Relaxed surfaces of HS4Cd4Cl (P21/m)

Miller indices refer to the conventional cell with roughly a = 4.1 Å, b = 4.1 Å, c = 28.4 Å, beta = 90.3°. A slab's termination, or an adsorbate's site, needn't be the most stable one. Unless it was free, the lattice is the bulk crystal's, which may come from another functional.

A (001) slab (8 Cd, 2 Cl, 2 H and 8 S atoms), relaxed in r2SCAN+rVV10:
20
Lattice="4.1194 0 0 0 4.1181 0 0 0 40.0977" pbc="T T F"
H 2.277 1.03 6.877
S 1.031 1.03 7.387
Cd 1.262 3.089 8.873
S 3.309 3.089 10.347
Cd 3.293 1.03 11.821
S 1.235 1.03 13.293
Cd 1.237 3.089 14.766
S 3.296 3.089 16.236
Cd 3.298 1.03 17.693
Cl 1.238 1.03 19.089
Cl 3.298 3.089 21.008
Cd 1.239 3.089 22.405
S 1.24 1.03 23.861
Cd 3.3 1.03 25.332
S 3.302 3.089 26.805
Cd 1.243 3.089 28.277
S 1.228 1.03 29.751
Cd 3.275 1.03 31.224
S 3.506 3.089 32.711
H 2.259 3.089 33.221

A (001) slab (8 Cd, 2 Cl, 2 H and 8 S atoms), relaxed in r2SCAN+rVV10:
20
Lattice="4.1194 0 0 0 4.1181 0 0 0 39.9256" pbc="T T F"
Cl 3.199 3.089 6.919
Cd 1.139 3.089 8.34
S 1.139 1.03 9.799
Cd 3.199 1.03 11.27
S 3.2 3.089 12.743
Cd 1.141 3.089 14.215
S 1.132 1.03 15.689
Cd 3.184 1.03 17.16
S 3.344 3.089 18.648
H 2.063 3.089 19.065
H 2.891 1.03 20.86
S 1.609 1.03 21.278
Cd 1.77 3.089 22.766
S 3.822 3.089 24.237
Cd 3.812 1.03 25.71
S 1.754 1.03 27.182
Cd 1.755 3.089 28.656
S 3.814 3.089 30.127
Cd 3.815 1.03 31.585
Cl 1.755 1.03 33.007

A (001) slab (16 Cd, 4 Cl, 4 H and 16 S atoms), relaxed in r2SCAN+rVV10 with the first 22 atoms held:
40
Lattice="4.1194 0 0 0 4.1181 0 0 0 67.5772" pbc="T T F"
Cl 1.239 1.03 19.082
Cl 3.298 3.089 21.016
Cd 1.238 3.089 22.395
S 1.238 1.03 23.833
Cd 3.298 1.03 25.281
S 3.298 3.089 26.728
Cd 1.239 3.089 28.174
S 1.236 1.03 29.623
Cd 3.293 1.03 31.072
S 3.397 3.089 32.541
H 2.104 3.089 32.908
H 2.85 1.03 34.669
S 1.557 1.03 35.036
Cd 1.661 3.089 36.505
S 3.718 3.089 37.954
Cd 3.715 1.03 39.403
S 1.656 1.03 40.849
Cd 1.656 3.089 42.297
S 3.716 3.089 43.744
Cd 3.716 1.03 45.182
Cl 1.656 1.03 46.561
Cl 3.715 3.089 48.495
H 2.281 1.03 6.86
S 1.035 1.03 7.372
Cd 1.265 3.089 8.859
S 3.311 3.089 10.333
Cd 3.294 1.03 11.808
S 1.237 1.03 13.28
Cd 1.239 3.089 14.752
S 3.299 3.089 16.225
Cd 3.299 1.03 17.683
Cd 1.655 3.089 49.895
S 1.655 1.03 51.353
Cd 3.715 1.03 52.825
S 3.717 3.089 54.297
Cd 1.659 3.089 55.77
S 1.643 1.03 57.244
Cd 3.689 1.03 58.719
S 3.919 3.089 60.205
H 2.673 3.089 60.717
